Relaxed crystal structures

Ag2RhHfO5 (P63mc), relaxed in r2SCAN:
{"group": "P6_3mc", "cell": {"a": 3.246, "c": 24.135}, "sites": [["Ag", "2a", 0, 0, 0], ["Ag", "2b", "1/3", "2/3", 0.1123], ["Rh", "2b", "1/3", "2/3", 0.3854], ["Hf", "2a", 0, 0, 0.2435], ["O", "2a", 0, 0, 0.3481], ["O", "2b", "1/3", "2/3", 0.2733], ["O", "2b", "1/3", "2/3", 0.5557], ["O", "2b", "1/3", "2/3", 0.6972], ["O", "2b", "1/3", "2/3", 0.9237]]}

Ag2RhHfO5 (C2/m), relaxed in r2SCAN:
{"group": "C2/m", "cell": {"a": 5.425, "b": 16.008, "c": 6.428, "beta": 100.72}, "sites": [["Ag", "2a", 0, 0, 0], ["Ag", "2d", 0, 0.5, 0.5], ["Ag", "4h", 0, 0.1142, 0.5], ["Rh", "4g", 0, 0.2051, 0], ["Hf", "4g", 0, 0.3951, 0], ["O", "4i", 0.4313, 0, 0.1785], ["O", "8j", 0.3609, 0.2032, 0.1585], ["O", "8j", 0.3635, 0.3807, 0.1734]]}

Ag2RhHfO5 (P21), relaxed in r2SCAN:
{"group": "P2_1", "cell": {"a": 60.718, "b": 4.782, "c": 3.167, "beta": 86.34}, "sites": [["Hf", "2a", 0.0203, 0.5009, 0.2252], ["Hf", "2a", 0.0609, 0.001, 0.6756], ["Hf", "2a", 0.1015, 0.5011, 0.126], ["Hf", "2a", 0.1421, 0.0021, 0.5764], ["Rh", "2a", 0.1804, 0.504, 0.0296], ["Rh", "2a", 0.2146, 0.0059, 0.4878], ["Rh", "2a", 0.2491, 0.509, -0.0545], ["Rh", "2a", 0.284, 0.0108, 0.4016], ["O", "2a", 0.0047, 0.3007, 0.7442], ["O", "2a", 0.0359, 0.701, 0.7061], ["O", "2a", 0.0453, 0.2009, 0.1946], ["O", "2a", 0.0765, 0.8007, 0.1565], ["O", "2a", 0.0859, 0.3012, 0.645], ["O", "2a", 0.1171, 0.7007, 0.6069], ["O", "2a", 0.1263, 0.1978, 0.0956], ["O", "2a", 0.158, 0.8097, 0.0569], ["O", "2a", 0.1653, 0.3279, 0.5481], ["O", "2a", 0.1944, 0.6846, 0.5125], ["O", "2a", 0.2005, 0.1872, 0.005], ["O", "2a", 0.2287, 0.8252, -0.0295], ["O", "2a", 0.235, 0.3276, 0.4627], ["O", "2a", 0.2627, 0.6979, 0.429], ["O", "2a", 0.2703, 0.2005, -0.0805], ["O", "2a", 0.2975, 0.8242, -0.1149], ["O", "2a", 0.3083, 0.2588, 0.3733], ["Ag", "2a", 0.3378, 0.0004, 0.3698], ["Ag", "2a", 0.3247, 0.5035, -0.1595], ["O", "2a", 0.3535, 0.5977, 0.249], ["Ag", "2a", 0.3786, 0.3351, 0.4615], ["Ag", "2a", 0.3805, -0.1703, -0.0348], ["O", "2a", 0.4049, 0.0812, 0.6531], ["Ag", "2a", 0.433, -0.1454, 0.3931], ["Ag", "2a", 0.4275, 0.3556, -0.0855], ["O", "2a", 0.4559, 0.5782, 0.0814], ["Ag", "2a", 0.4738, 0.2994, 0.536], ["Ag", "2a", 0.4871, -0.165, 0.0111]]}

Ag2RhHfO5 (P1), relaxed in r2SCAN:
{"group": "P1", "cell": {"a": 60.614, "b": 4.792, "c": 3.17, "alpha": 89.97, "beta": 90.47, "gamma": 90.66}, "sites": [["Hf", "1a", 0.4334, 0.408, 0.25], ["Hf", "1a", 0.4738, 0.9175, 0.7564], ["Hf", "1a", 0.5143, 0.4239, 0.2627], ["Hf", "1a", 0.5549, 0.9298, 0.7691], ["Hf", "1a", 0.5954, 0.4362, 0.2754], ["Hf", "1a", 0.6359, 0.9416, 0.7819], ["Hf", "1a", 0.6764, 0.4481, 0.2883], ["Hf", "1a", 0.7169, 0.9543, 0.7947], ["Rh", "1a", 0.7553, 0.463, 0.3009], ["Rh", "1a", 0.7894, 0.9699, 0.8064], ["Rh", "1a", 0.8238, 0.477, 0.3119], ["Rh", "1a", 0.8582, 0.9833, 0.8174], ["Rh", "1a", 0.8925, 0.4874, 0.3229], ["Rh", "1a", 0.927, 0.9921, 0.8283], ["Rh", "1a", 0.9615, 0.4985, 0.3337], ["Rh", "1a", -0.0039, 0.0042, 0.8377], ["O", "1a", 0.4186, 0.2132, 0.7479], ["O", "1a", 0.4485, 0.6259, 0.7523], ["O", "1a", 0.4591, 0.1232, 0.254], ["O", "1a", 0.4896, 0.7196, 0.259], ["O", "1a", 0.4993, 0.2202, 0.7605], ["O", "1a", 0.5302, 0.6265, 0.7651], ["O", "1a", 0.5397, 0.1292, 0.2666], ["O", "1a", 0.5708, 0.7333, 0.2717], ["O", "1a", 0.5802, 0.2332, 0.7732], ["O", "1a", 0.6114, 0.6371, 0.7778], ["O", "1a", 0.6207, 0.1398, 0.2793], ["O", "1a", 0.6519, 0.7454, 0.2845], ["O", "1a", 0.6612, 0.2457, 0.786], ["O", "1a", 0.6924, 0.6482, 0.7907], ["O", "1a", 0.7015, 0.1478, 0.2921], ["O", "1a", 0.7333, 0.7677, 0.2974], ["O", "1a", 0.7402, 0.2871, 0.7986], ["O", "1a", 0.7695, 0.644, 0.803], ["O", "1a", 0.7752, 0.1467, 0.3041], ["O", "1a", 0.8039, 0.7946, 0.3087], ["O", "1a", 0.8093, 0.2996, 0.8097], ["O", "1a", 0.8384, 0.6556, 0.8142], ["O", "1a", 0.8436, 0.1581, 0.3151], ["O", "1a", 0.8728, 0.8103, 0.3198], ["O", "1a", 0.8778, 0.3104, 0.8206], ["O", "1a", 0.9074, 0.6622, 0.8252], ["O", "1a", 0.9122, 0.1638, 0.3259], ["O", "1a", 0.9416, 0.8176, 0.3307], ["O", "1a", 0.9471, 0.3176, 0.8314], ["O", "1a", 0.9752, 0.6865, 0.8358], ["O", "1a", 0.9822, 0.1887, 0.3366], ["O", "1a", 0.01, 0.8244, 0.3398], ["O", "1a", 0.0202, 0.2605, 0.8423], ["O", "1a", 0.0654, 0.6051, 0.7746], ["O", "1a", 0.1167, 0.0924, 0.2432], ["O", "1a", 0.1675, 0.5902, 0.7694], ["O", "1a", 0.2183, 0.0934, 0.2688], ["O", "1a", 0.2692, 0.605, 0.7662], ["O", "1a", 0.32, 0.1125, 0.2601], ["O", "1a", 0.4053, 0.663, 0.2467], ["Ag", "1a", 0.0368, 0.5015, 0.3305], ["Ag", "1a", 0.0496, 0.004, 0.8812], ["Ag", "1a", 0.0908, 0.3459, 1.0094], ["Ag", "1a", 0.092, 0.8407, 0.518], ["Ag", "1a", 0.1422, 0.8411, 1.0118], ["Ag", "1a", 0.142, 0.3405, 0.5103], ["Ag", "1a", 0.1928, 0.3407, 1.02], ["Ag", "1a", 0.193, 0.8407, 0.5199], ["Ag", "1a", 0.2442, 0.8513, 1.0261], ["Ag", "1a", 0.2433, 0.3514, 0.5284], ["Ag", "1a", 0.2921, 0.3363, 1.0498], ["Ag", "1a", 0.2966, 0.8392, 0.5325], ["Ag", "1a", 0.3387, 0.3831, 0.7407], ["Ag", "1a", 0.3513, 0.8567, 0.2337], ["Ag", "1a", 0.3773, 0.3661, 0.2443], ["Ag", "1a", 0.3909, 0.9069, 0.7452]]}

Ag2RhHfO5 (P21/m), relaxed in r2SCAN:
{"group": "P2_1/m", "cell": {"a": 6.657, "b": 3.147, "c": 11.578, "beta": 102.49}, "sites": [["Rh", "2e", 0.8858, 0.75, 0.0666], ["Hf", "2e", 0.8282, 0.75, 0.3946], ["O", "2e", 0.0839, 0.25, 0.1069], ["O", "2e", 0.7005, 0.25, 0.0248], ["O", "2e", 0.8316, 0.75, 0.2224], ["O", "2e", 0.0574, 0.25, 0.4199], ["O", "2e", 0.6307, 0.25, 0.3884], ["Ag", "2e", 0.4927, 0.75, 0.1491], ["Ag", "2e", 0.2937, 0.25, 0.2981]]}

RhHfO4 (P21/m), relaxed in r2SCAN:
{"group": "P2_1/m", "cell": {"a": 9.935, "b": 3.164, "c": 4.862, "beta": 88.16}, "sites": [["Rh", "2e", 0.1299, 0.25, 1.0363], ["Hf", "2e", 0.3572, 0.75, 0.5247], ["O", "2e", 0.9711, 0.25, 0.8042], ["O", "2e", 0.2669, 0.25, 0.3233], ["O", "2e", 0.2163, 0.75, 0.8505], ["O", "2e", 0.543, 0.75, 0.3006]]}

Ag2RhHfO5 (P-1), relaxed in r2SCAN:
{"group": "P-1", "cell": {"a": 6.149, "b": 8.627, "c": 8.898, "alpha": 75.89, "beta": 87.21, "gamma": 79.88}, "sites": [["Ag", "2i", 0.0793, 0.1376, 0.2087], ["Ag", "2i", 0.2183, 0.6456, 0.6078], ["Ag", "2i", 0.2729, 0.9834, 0.5075], ["Ag", "2i", 0.3108, 0.3369, 0.4002], ["Rh", "2i", 0.2536, 0.499, 0.0017], ["Rh", "2i", 0.4324, 0.7579, 0.2197], ["Hf", "2i", 0.0611, 0.2444, 0.7801], ["Hf", "2i", 0.4119, 0.8774, 0.8875], ["O", "2i", 0.0284, 0.422, 0.896], ["O", "2i", 0.1671, 0.0175, 0.7301], ["O", "2i", 0.1807, 0.8594, 0.0695], ["O", "2i", 0.1963, 0.6614, 0.3653], ["O", "2i", 0.2357, 0.7, 0.8326], ["O", "2i", 0.3032, 0.3427, 0.6383], ["O", "2i", 0.3202, 0.2933, 0.1708], ["O", "2i", 0.3552, 0.1277, 0.9334], ["O", "2i", 0.3946, 0.9664, 0.2827], ["O", "2i", 0.4749, 0.5834, 0.104]]}

Ag2PtHfO5 (P-1), relaxed in r2SCAN:
{"group": "P-1", "cell": {"a": 6.262, "b": 8.729, "c": 8.869, "alpha": 75.72, "beta": 86.16, "gamma": 80.4}, "sites": [["Ag", "2i", 0.069, 0.1467, 0.2536], ["Ag", "2i", 0.2238, 0.6372, 0.6106], ["Ag", "2i", 0.2816, 0.9701, 0.5162], ["Ag", "2i", 0.3186, 0.3313, 0.4015], ["Pt", "2i", 0.254, 0.4989, 0.0019], ["Pt", "2i", 0.4324, 0.7577, 0.2199], ["Hf", "2i", 0.0632, 0.2369, 0.7839], ["Hf", "2i", 0.4162, 0.8788, 0.8789], ["O", "2i", 0.029, 0.4263, 0.8923], ["O", "2i", 0.1739, 0.0219, 0.7339], ["O", "2i", 0.191, 0.8556, 0.07], ["O", "2i", 0.1885, 0.6653, 0.3614], ["O", "2i", 0.2441, 0.701, 0.8359], ["O", "2i", 0.306, 0.3423, 0.6415], ["O", "2i", 0.325, 0.292, 0.1694], ["O", "2i", 0.3581, 0.1301, 0.9348], ["O", "2i", 0.3998, 0.9596, 0.289], ["O", "2i", 0.4751, 0.5684, 0.1155]]}

Ag2PtHfO5 (P21/m), relaxed in r2SCAN:
{"group": "P2_1/m", "cell": {"a": 6.879, "b": 3.156, "c": 11.578, "beta": 100.89}, "sites": [["Pt", "2e", 0.8658, 0.75, 0.0652], ["Hf", "2e", 0.8362, 0.75, 0.3923], ["O", "2e", 0.0602, 0.25, 0.0965], ["O", "2e", 0.6855, 0.25, 0.0229], ["O", "2e", 0.7949, 0.75, 0.2222], ["O", "2e", 0.0519, 0.25, 0.4151], ["O", "2e", 0.653, 0.25, 0.41], ["Ag", "2e", 0.4676, 0.75, 0.1607], ["Ag", "2e", 0.3368, 0.25, 0.3553]]}
